Relaxed structures: Fm-3m VN(100) on Im-3 IrP3(100)

8 cells of VN(100) on 1 of IrP3(100), with [010] along [001]; the film is strained by −2.2% and −2.2% in the plane and +1.5% along its normal. The learned potential PET-MAD placed the film on the substrate, for up to three pairs of terminations. DFT then relaxed up to 6 Å on each side of the interface, with the rest of the substrate held and the rest of the film rigid, and the same atoms of each slab alone.

The interface (24 Ir, 48 N, 72 P and 48 V atoms), relaxed in r2SCAN+rVV10:
192
Lattice="8.0195 0 0 0 8.0195 0 0 0 50.4" pbc="T T F"
P 8.014 2.872 7.372
P 8.017 5.144 7.367
P 2.932 0 8.034
P 5.08 0.001 8.034
P 4.004 2.99 8.283
P 4.005 5.03 8.286
Ir 1.95 2.015 8.805
Ir 6.06 2.014 8.807
Ir 1.949 6.005 8.805
Ir 6.061 6.006 8.808
P 8.017 1.093 9.641
P 8.016 6.927 9.638
P 1.126 4.01 9.676
P 6.882 4.009 9.676
P 2.884 1.181 10.747
P 5.126 1.181 10.749
P 2.885 6.838 10.748
P 5.126 6.838 10.751
P 1.169 4.01 11.9
P 6.849 4.011 11.899
P 0.001 1.115 11.966
P 0 6.907 11.966
Ir 2.005 2.005 12.77
Ir 6.015 2.005 12.77
Ir 2.005 6.015 12.77
Ir 6.015 6.015 12.77
P 4.01 2.895 13.606
P 4.01 5.125 13.606
P 2.841 0 13.659
P 5.178 0 13.659
P 1.115 2.841 14.774
P 6.904 2.841 14.774
P 1.115 5.178 14.774
P 6.904 5.178 14.774
P 2.841 0 15.89
P 5.178 0 15.89
P 4.01 2.895 15.943
P 4.01 5.125 15.943
Ir 2.005 2.005 16.779
Ir 6.015 2.005 16.779
Ir 2.005 6.015 16.779
Ir 6.015 6.015 16.779
P 0 1.115 17.616
P 0 6.904 17.616
P 1.169 4.01 17.669
P 6.851 4.01 17.669
P 2.895 1.169 18.784
P 5.125 1.169 18.784
P 2.895 6.851 18.784
P 5.125 6.851 18.784
P 1.169 4.01 19.899
P 6.851 4.01 19.899
P 0 1.115 19.953
P 0 6.904 19.953
Ir 2.005 2.005 20.789
Ir 6.015 2.005 20.789
Ir 2.005 6.015 20.789
Ir 6.015 6.015 20.789
P 4.01 2.895 21.625
P 4.01 5.125 21.625
P 2.841 0 21.679
P 5.178 0 21.679
P 1.115 2.841 22.794
P 6.904 2.841 22.794
P 1.115 5.178 22.794
P 6.904 5.178 22.794
P 2.841 0 23.909
P 5.178 0 23.909
P 4.01 2.895 23.962
P 4.01 5.125 23.962
Ir 2.005 2.005 24.799
Ir 6.015 2.005 24.799
Ir 2.005 6.015 24.799
Ir 6.015 6.015 24.799
P 0 1.112 25.59
P 0 6.906 25.59
P 1.17 4.01 25.669
P 6.851 4.01 25.667
P 2.89 1.169 26.844
P 5.129 1.17 26.843
P 2.887 6.849 26.845
P 5.126 6.851 26.841
P 0.003 1.101 27.895
P 1.161 4.012 27.886
P 6.86 4.011 27.884
P 0.004 6.923 27.897
Ir 1.944 2.012 28.789
Ir 6.08 2.01 28.787
Ir 1.943 6.01 28.793
Ir 6.08 6.013 28.785
P 4.012 2.943 29.395
P 4.013 5.078 29.392
P 2.728 0.003 29.936
P 5.292 0.002 29.935
P 8.019 2.779 30.199
P 8.018 5.242 30.199
N 0.003 0.002 32.128
N 4.018 4.012 32.287
N 2.022 2.02 32.447
N 6 6.006 32.445
V 1.968 0.006 32.462
N 6.001 2.019 32.459
V 8.014 1.95 32.529
N 2.02 6.004 32.459
V 8.015 6.073 32.528
V 6.057 8.017 32.464
V 4.014 2.118 32.636
V 4.011 5.907 32.638
N 4.009 0.002 32.669
N 0.001 4.012 32.737
V 2.094 4.009 32.682
V 5.941 4.018 32.681
V 0 0.003 34.284
V 4.004 4.011 34.428
V 1.992 1.954 34.468
V 6.062 1.991 34.481
V 6.06 6.036 34.468
V 1.994 6.074 34.478
N 1.973 0.004 34.585
V 3.989 0.004 34.617
N 6.037 0.003 34.579
N 0.015 1.976 34.612
N 4.021 2.021 34.6
N 2.016 4.012 34.623
N 5.988 4.014 34.633
N 0.013 6.048 34.611
N 4.023 6.003 34.602
V 7.996 4.012 34.669
N 2.017 2.008 36.641
N 6.022 2.013 36.645
N 4.003 4.007 36.587
N 2.019 6.018 36.644
N 6.022 6.017 36.64
N 8.017 8.018 36.6
V 6.04 0.001 36.744
V 0.014 1.964 36.744
N 8.015 4.009 36.722
V 0.015 6.046 36.741
N 4.008 8.018 36.695
V 1.969 0.004 36.754
V 4.025 2.041 36.767
V 2.042 4.009 36.759
V 5.96 4.019 36.766
V 4.028 5.965 36.77
V 0 0.006 38.732
N 2.005 0.006 38.732
V 4.01 0.006 38.732
N 6.015 0.006 38.732
N 0 2.01 38.732
V 2.005 2.01 38.732
N 4.01 2.01 38.732
V 6.015 2.01 38.732
V 0 4.015 38.732
N 2.005 4.015 38.732
V 4.01 4.015 38.732
N 6.015 4.015 38.732
N 0 6.02 38.732
V 2.005 6.02 38.732
N 4.01 6.02 38.732
V 6.015 6.02 38.732
N 0.004 0 40.783
N 4.013 0 40.783
N 2.008 2.005 40.783
N 6.018 2.005 40.783
N 0.004 4.01 40.783
N 4.013 4.01 40.783
N 2.008 6.015 40.783
N 6.018 6.015 40.783
V 2.008 0 40.928
V 6.018 0 40.928
V 0.003 2.005 40.928
V 4.013 2.005 40.928
V 2.008 4.01 40.928
V 6.018 4.01 40.928
V 0.003 6.015 40.928
V 4.013 6.015 40.928
V 4.008 0.009 42.731
V 8.018 0.009 42.731
V 2.003 2.014 42.731
V 6.013 2.014 42.731
V 4.008 4.019 42.731
V 8.018 4.019 42.731
V 2.003 6.024 42.731
V 6.013 6.024 42.731
N 2.007 0.009 43.006
N 6.016 0.009 43.006
N 0.002 2.014 43.006
N 4.011 2.014 43.006
N 2.007 4.019 43.006
N 6.016 4.019 43.006
N 0.002 6.024 43.006
N 4.011 6.024 43.006

The strained slab of Fm-3m VN(100) alone (48 N and 48 V atoms), relaxed in r2SCAN+rVV10:
96
Lattice="8.0195 0 0 0 8.0195 0 0 0 24" pbc="T T F"
N 2.019 1.862 6.573
N 4.034 3.859 6.564
N 6.028 5.872 6.572
N 0.026 7.868 6.565
N 6.035 1.856 6.824
N 0.018 3.863 6.829
N 2.026 5.866 6.825
N 4.028 7.873 6.831
V 0.059 1.799 6.963
V 3.977 1.903 6.973
V 2.08 3.818 6.972
V 5.986 3.912 6.959
V 4.069 5.808 6.96
V 7.986 5.911 6.972
V 6.092 7.829 6.972
V 1.977 7.922 6.958
V 2.049 1.864 8.739
V 4.011 3.847 8.737
V 6.059 5.874 8.738
V 8.018 7.858 8.737
N 0.046 1.838 8.871
N 4.041 1.85 8.896
N 2.015 3.859 8.892
N 6.009 3.871 8.87
N 4.056 5.846 8.868
N 0.033 5.862 8.895
N 1.998 7.881 8.868
N 6.023 7.867 8.893
V 6.072 1.871 8.978
V 8.002 3.845 8.976
V 2.065 5.883 8.986
V 3.99 7.852 8.98
N 1.993 1.852 10.867
N 4.056 3.854 10.866
N 6.002 5.864 10.866
N 0.047 7.861 10.866
N 6.008 1.846 10.983
N 0.04 3.862 10.985
N 1.998 5.854 10.986
N 4.051 7.873 10.987
V 0.013 1.808 11.064
V 3.94 1.906 11.1
V 2.108 3.802 11.096
V 6.034 3.899 11.068
V 4.024 5.82 11.059
V 7.946 5.911 11.1
V 6.12 7.816 11.097
V 2.024 7.907 11.063
N 0.019 1.853 13.031
V 2.024 1.853 13.031
N 4.029 1.853 13.031
V 6.034 1.853 13.031
V 0.019 3.858 13.031
N 2.024 3.858 13.031
V 4.029 3.858 13.031
N 6.034 3.858 13.031
N 0.019 5.863 13.031
V 2.024 5.863 13.031
N 4.029 5.863 13.031
V 6.034 5.863 13.031
V 0.019 7.868 13.031
N 2.024 7.868 13.031
V 4.029 7.868 13.031
N 6.034 7.868 13.031
N 2.027 1.848 15.081
N 6.037 1.848 15.081
N 0.022 3.853 15.081
N 4.032 3.853 15.081
N 2.027 5.858 15.081
N 6.037 5.858 15.081
N 0.022 7.863 15.081
N 4.032 7.863 15.081
V 0.022 1.848 15.227
V 4.032 1.848 15.227
V 2.027 3.853 15.227
V 6.036 3.853 15.227
V 0.022 5.858 15.227
V 4.032 5.858 15.227
V 2.027 7.862 15.227
V 6.036 7.862 15.227
V 2.022 1.857 17.03
V 6.032 1.857 17.03
V 0.017 3.861 17.03
V 4.027 3.861 17.03
V 2.022 5.866 17.03
V 6.032 5.866 17.03
V 0.017 7.871 17.03
V 4.027 7.871 17.03
N 0.021 1.857 17.304
N 4.03 1.857 17.304
N 2.026 3.862 17.304
N 6.035 3.862 17.304
N 0.021 5.867 17.304
N 4.03 5.867 17.304
N 2.026 7.872 17.304
N 6.035 7.872 17.304
